Relaxed structures: In0.6875Al0.3125P/In0.5Ga0.5As on InP(001)

Each layer is strained to the substrate's lattice, and an alloy is one quasirandom cell.

A superlattice of the two layers (Al6As24Ga12In30P24), relaxed in r2SCAN:
96
Lattice="8.3226 0 0 0 8.3226 0 0 0 34.3391" pbc="T T T"
In 8.311 4.18 0.622
In 4.172 4.178 0.653
Al 4.175 8.308 0.667
In 8.311 8.306 0.675
P 6.124 0.009 2.046
P 2.199 8.303 2.027
P 6.249 4.15 2.089
P 2.074 4.176 2.073
In 2.119 2.081 3.517
In 2.122 6.24 3.544
In 6.207 6.24 3.507
In 6.204 2.081 3.552
P 8.308 6.252 4.921
P 0.008 2.072 4.952
P 4.185 6.136 5.04
P 4.153 2.187 5.071
Al 4.178 4.18 6.407
In 8.301 4.18 6.401
In 4.183 8.307 6.394
In 8.3 8.308 6.394
P 2.192 4.268 7.739
P 6.126 4.162 7.827
P 2.079 8.22 7.798
P 6.242 0.002 7.887
In 2.119 2.087 9.096
Al 6.208 2.08 9.102
Al 2.115 6.242 9.091
Al 6.21 6.244 9.096
P 0.002 6.221 10.274
P 8.221 2.101 10.362
P 4.162 6.349 10.391
P 4.269 1.976 10.481
In 4.179 4.182 11.779
In 8.305 4.183 11.807
Al 4.18 8.305 11.806
In 8.307 8.302 11.769
P 2.178 0.007 13.137
P 2.096 4.152 13.218
P 6.147 8.302 13.168
P 6.226 4.179 13.251
In 6.208 2.065 14.649
In 2.117 6.255 14.638
In 2.118 2.067 14.675
In 6.208 6.256 14.684
P 8.308 2.15 16.09
P 0.011 6.175 16.072
P 4.18 2.066 16.196
P 4.151 6.252 16.177
Ga 4.168 4.171 17.413
Ga 8.308 4.175 17.372
Ga 4.173 8.305 17.455
In 8.309 8.313 17.479
As 2.07 4.158 18.715
As 6.245 4.236 18.782
As 2.196 0.006 18.869
As 6.125 8.235 18.932
In 6.206 2.122 20.347
In 2.113 6.193 20.345
Ga 6.201 6.189 20.295
In 2.124 2.133 20.357
As 8.201 6.235 21.714
As 4.279 6.131 21.834
As 0.001 2.074 21.853
As 4.169 2.19 21.974
In 8.285 4.199 23.344
Ga 4.208 4.204 23.354
In 4.202 8.282 23.357
In 8.276 8.272 23.353
As 2.188 4.27 24.742
As 6.14 4.165 24.862
As 2.076 8.21 24.87
As 6.241 0.003 24.99
In 2.114 2.121 26.257
Ga 6.204 2.127 26.279
Ga 2.119 6.194 26.25
Ga 6.211 6.202 26.264
As 0.002 6.117 27.555
As 8.217 2.209 27.667
As 4.166 6.23 27.662
As 4.265 2.087 27.773
In 8.287 8.288 29.019
Ga 4.192 4.197 29.084
Ga 8.28 4.205 29.095
Ga 4.203 8.282 29.061
As 2.089 4.169 30.388
As 2.174 8.322 30.404
As 6.22 4.275 30.517
As 6.155 8.211 30.535
In 2.126 2.078 31.959
In 6.2 2.077 31.975
In 2.118 6.25 31.972
Ga 6.195 6.251 32.005
As 8.23 6.258 33.385
As 0.008 2.067 33.459
As 4.246 6.337 33.511
As 4.156 1.982 33.587
